Relaxed structures: R-3m LiRhO2(0001) on Fm-3m AgCl(110)

8 cells of LiRhO2(0001) on 3 of AgCl(110), with [10-10] along [001]; the film is strained by +4.7% and −3.8% in the plane and −0.3% along its normal. The learned potential PET-MAD placed the film on the substrate, for up to three pairs of terminations. DFT then relaxed up to 6 Å on each side of the interface, with the rest of the substrate held and the rest of the film rigid, and the same atoms of each slab alone.

The interface (36 Ag, 36 Cl, 32 Li, 64 O and 32 Rh atoms), relaxed in r2SCAN+rVV10:
200
Lattice="0 5.5021 0 -11.6717 0 0 0 0 56" pbc="T T F"
Cl -9.718 0.021 7.582
Cl -5.828 0.021 7.582
Cl -1.937 0.021 7.582
Ag -9.731 2.767 7.904
Ag -5.84 2.767 7.904
Ag -1.95 2.767 7.904
Ag -11.662 0.017 9.473
Ag -7.771 0.017 9.473
Ag -3.88 0.017 9.473
Cl -7.784 2.77 9.704
Cl -3.894 2.77 9.704
Cl -0.003 2.77 9.704
Cl -9.718 0.006 11.557
Cl -5.828 0.006 11.557
Cl -1.937 0.006 11.557
Ag -9.731 2.75 11.647
Ag -5.841 2.75 11.647
Ag -1.95 2.75 11.647
Ag -7.781 0 13.546
Ag -3.891 0 13.546
Ag 0 0 13.546
Cl -7.781 2.751 13.546
Cl -3.891 2.751 13.546
Cl 0 2.751 13.546
Cl -9.726 0 15.491
Cl -5.836 0 15.491
Cl -1.945 0 15.491
Ag -9.726 2.751 15.491
Ag -5.836 2.751 15.491
Ag -1.945 2.751 15.491
Ag -7.781 0 17.437
Ag -3.891 0 17.437
Ag 0 0 17.437
Cl -7.781 2.751 17.437
Cl -3.891 2.751 17.437
Cl 0 2.751 17.437
Cl -9.726 0 19.382
Cl -5.836 0 19.382
Cl -1.945 0 19.382
Ag -9.726 2.751 19.382
Ag -5.836 2.751 19.382
Ag -1.945 2.751 19.382
Ag -7.781 0 21.327
Ag -3.891 0 21.327
Ag 0 0 21.327
Cl -7.781 2.751 21.327
Cl -3.891 2.751 21.327
Cl 0 2.751 21.327
Cl -9.726 0 23.273
Cl -5.836 0 23.273
Cl -1.945 0 23.273
Ag -9.726 2.751 23.273
Ag -5.836 2.751 23.273
Ag -1.945 2.751 23.273
Cl -11.661 2.742 25.097
Cl -7.778 2.696 25.111
Cl -3.906 2.73 25.104
Ag -7.778 5.439 25.444
Ag -3.934 5.448 25.387
Ag -11.635 5.454 25.377
Ag -1.938 1.84 26.651
Ag -9.785 2.005 26.825
Ag -5.785 2.036 26.864
Cl -1.942 4.826 27.369
Cl -9.769 4.91 27.415
Cl -5.799 4.923 27.424
Cl -7.804 2.247 28.585
Cl -3.731 2.117 28.687
Cl -0.134 2.104 28.693
Ag -7.803 4.944 29.368
Ag -3.714 4.896 29.491
Ag -0.163 4.893 29.502
Li -1.905 2.178 30.418
Li -10.588 2.181 30.581
Li -4.864 2.182 30.608
Li -7.724 2.192 30.738
O -1.891 0.418 31.529
O -3.342 3.133 31.541
O -0.441 3.138 31.538
O -10.665 0.394 31.554
O -7.731 0.37 31.571
O -4.789 0.389 31.557
O -9.198 3.083 31.561
O -6.259 3.08 31.562
Rh -9.196 1.321 32.644
Rh -6.261 1.318 32.645
Rh -3.343 1.352 32.62
Rh -0.44 1.355 32.617
Rh -10.65 4.106 32.61
Rh -7.728 4.084 32.622
Rh -4.806 4.102 32.613
Rh -1.892 4.125 32.596
O -10.647 2.335 33.705
O -7.727 2.314 33.709
O -4.81 2.332 33.706
O -1.892 2.363 33.694
O -9.182 5.042 33.697
O -6.273 5.04 33.697
O -3.354 5.079 33.682
O -0.431 5.082 33.68
Li -10.658 0.375 34.949
Li -1.891 0.357 34.946
Li -9.195 3.126 34.943
Li -6.263 3.12 34.945
Li -3.343 3.115 34.936
Li -0.44 3.123 34.933
Li -7.729 0.35 34.964
Li -4.799 0.363 34.953
O -9.187 1.164 36.207
O -6.269 1.164 36.207
O -3.351 1.164 36.207
O -0.434 1.164 36.207
O -10.646 3.915 36.207
O -7.728 3.915 36.207
O -4.811 3.915 36.207
O -1.892 3.915 36.207
Rh -10.646 2.135 37.284
Rh -7.728 2.135 37.284
Rh -4.81 2.135 37.284
Rh -1.892 2.135 37.284
Rh -9.187 4.886 37.284
Rh -6.269 4.886 37.284
Rh -3.351 4.886 37.284
Rh -0.433 4.886 37.284
O -10.647 0.356 38.361
O -7.729 0.356 38.361
O -4.811 0.356 38.361
O -1.893 0.356 38.361
O -9.188 3.107 38.361
O -6.27 3.107 38.361
O -3.352 3.107 38.361
O -0.434 3.107 38.361
Li -9.187 1.218 39.606
Li -6.269 1.218 39.606
Li -3.352 1.218 39.606
Li -0.434 1.218 39.606
Li -10.646 3.969 39.606
Li -7.728 3.969 39.606
Li -4.811 3.969 39.606
Li -1.893 3.969 39.606
O -10.646 2.081 40.851
O -7.728 2.081 40.851
O -4.811 2.081 40.851
O -1.892 2.081 40.851
O -9.187 4.832 40.851
O -6.269 4.832 40.851
O -3.351 4.832 40.851
O -0.434 4.832 40.851
Rh -10.646 0.301 41.928
Rh -7.728 0.301 41.928
Rh -4.81 0.301 41.928
Rh -1.892 0.301 41.928
Rh -9.187 3.052 41.928
Rh -6.269 3.052 41.928
Rh -3.351 3.052 41.928
Rh -0.433 3.052 41.928
O -9.188 1.273 43.005
O -6.27 1.273 43.005
O -3.352 1.273 43.005
O -0.434 1.273 43.005
O -10.647 4.024 43.005
O -7.729 4.024 43.005
O -4.811 4.024 43.005
O -1.893 4.024 43.005
Li -10.646 2.075 44.245
Li -7.728 2.075 44.245
Li -4.81 2.075 44.245
Li -1.892 2.075 44.245
Li -9.185 4.843 44.224
Li -6.267 4.843 44.224
Li -3.349 4.843 44.224
Li -0.431 4.843 44.224
O -10.649 0.183 45.497
O -7.731 0.183 45.497
O -4.814 0.183 45.497
O -1.896 0.183 45.497
O -9.189 2.844 45.461
O -6.271 2.844 45.461
O -3.353 2.844 45.461
O -0.435 2.844 45.461
Rh -10.649 3.872 46.509
Rh -7.731 3.872 46.509
Rh -4.813 3.872 46.509
Rh -1.895 3.872 46.509
Rh -9.189 1.102 46.597
Rh -6.271 1.102 46.597
Rh -3.353 1.102 46.597
Rh -0.435 1.102 46.597
O -9.19 4.773 47.6
O -6.272 4.773 47.6
O -3.354 4.773 47.6
O -0.436 4.773 47.6
O -10.649 2.137 47.673
O -7.731 2.137 47.673
O -4.813 2.137 47.673
O -1.895 2.137 47.673
Li -9.188 3.06 48.441
Li -6.271 3.06 48.441
Li -3.353 3.06 48.441
Li -0.435 3.06 48.441

The strained slab of R-3m LiRhO2(0001) alone (32 Li, 64 O and 32 Rh atoms), relaxed in r2SCAN+rVV10:
128
Lattice="0 5.5021 0 -11.6717 0 0 0 0 30.72" pbc="T T F"
Li -10.644 2.158 6.493
Li -7.726 2.159 6.493
Li -4.808 2.159 6.493
Li -1.89 2.159 6.493
O -9.185 3.069 7.277
O -6.267 3.069 7.277
O -3.349 3.069 7.277
O -0.431 3.069 7.277
O -10.644 0.431 7.351
O -7.726 0.432 7.351
O -4.808 0.431 7.351
O -1.89 0.432 7.35
Rh -9.185 1.338 8.422
Rh -6.267 1.339 8.422
Rh -3.349 1.339 8.421
Rh -0.432 1.338 8.422
Rh -10.644 4.112 8.357
Rh -7.726 4.112 8.357
Rh -4.808 4.112 8.357
Rh -1.891 4.112 8.356
O -9.185 5.04 9.447
O -6.267 5.04 9.446
O -3.349 5.04 9.446
O -0.432 5.04 9.447
O -10.644 2.364 9.479
O -7.726 2.366 9.477
O -4.808 2.365 9.478
O -1.89 2.367 9.477
Li -10.645 0.375 10.726
Li -7.728 0.36 10.731
Li -4.809 0.362 10.729
Li -1.891 0.352 10.732
Li -9.186 3.141 10.698
Li -6.268 3.135 10.699
Li -3.35 3.132 10.699
Li -0.433 3.139 10.698
O -9.184 1.173 11.965
O -6.266 1.173 11.965
O -3.349 1.173 11.965
O -0.431 1.173 11.965
O -10.643 3.924 11.965
O -7.725 3.924 11.965
O -4.808 3.924 11.965
O -1.889 3.924 11.965
Rh -10.643 2.144 13.042
Rh -7.725 2.144 13.042
Rh -4.807 2.144 13.042
Rh -1.889 2.144 13.042
Rh -9.184 4.896 13.042
Rh -6.266 4.896 13.042
Rh -3.348 4.896 13.042
Rh -0.43 4.896 13.042
O -10.644 0.365 14.119
O -7.726 0.365 14.119
O -4.808 0.365 14.119
O -1.89 0.365 14.119
O -9.185 3.116 14.119
O -6.267 3.116 14.119
O -3.349 3.116 14.119
O -0.431 3.116 14.119
Li -9.184 1.228 15.363
Li -6.266 1.228 15.363
Li -3.349 1.228 15.363
Li -0.431 1.228 15.363
Li -10.643 3.979 15.363
Li -7.725 3.979 15.363
Li -4.808 3.979 15.363
Li -1.89 3.979 15.363
O -10.643 2.09 16.609
O -7.725 2.09 16.609
O -4.808 2.09 16.609
O -1.889 2.09 16.609
O -9.184 4.841 16.609
O -6.266 4.841 16.609
O -3.349 4.841 16.609
O -0.431 4.841 16.609
Rh -10.643 0.31 17.685
Rh -7.725 0.31 17.685
Rh -4.807 0.31 17.685
Rh -1.889 0.31 17.685
Rh -9.184 3.061 17.685
Rh -6.266 3.061 17.685
Rh -3.348 3.061 17.685
Rh -0.43 3.061 17.685
O -9.185 1.282 18.762
O -6.267 1.282 18.762
O -3.349 1.282 18.762
O -0.431 1.282 18.762
O -10.644 4.033 18.762
O -7.726 4.033 18.762
O -4.808 4.033 18.762
O -1.89 4.033 18.762
Li -10.643 2.084 20.002
Li -7.725 2.084 20.002
Li -4.807 2.084 20.002
Li -1.889 2.084 20.002
Li -9.182 4.853 19.981
Li -6.264 4.853 19.981
Li -3.346 4.853 19.981
Li -0.428 4.853 19.981
O -9.186 2.853 21.218
O -6.268 2.853 21.218
O -3.35 2.853 21.218
O -0.432 2.853 21.218
O -10.646 0.192 21.255
O -7.728 0.192 21.255
O -4.811 0.192 21.255
O -1.893 0.192 21.255
Rh -10.646 3.881 22.267
Rh -7.728 3.881 22.267
Rh -4.81 3.881 22.267
Rh -1.892 3.881 22.267
Rh -9.186 1.112 22.355
Rh -6.268 1.112 22.355
Rh -3.35 1.112 22.355
Rh -0.432 1.112 22.355
O -10.646 2.146 23.431
O -7.728 2.146 23.431
O -4.81 2.146 23.431
O -1.892 2.146 23.431
O -9.187 4.782 23.358
O -6.269 4.782 23.358
O -3.351 4.782 23.358
O -0.433 4.782 23.358
Li -9.185 3.069 24.199
Li -6.268 3.069 24.199
Li -3.35 3.069 24.199
Li -0.432 3.069 24.199
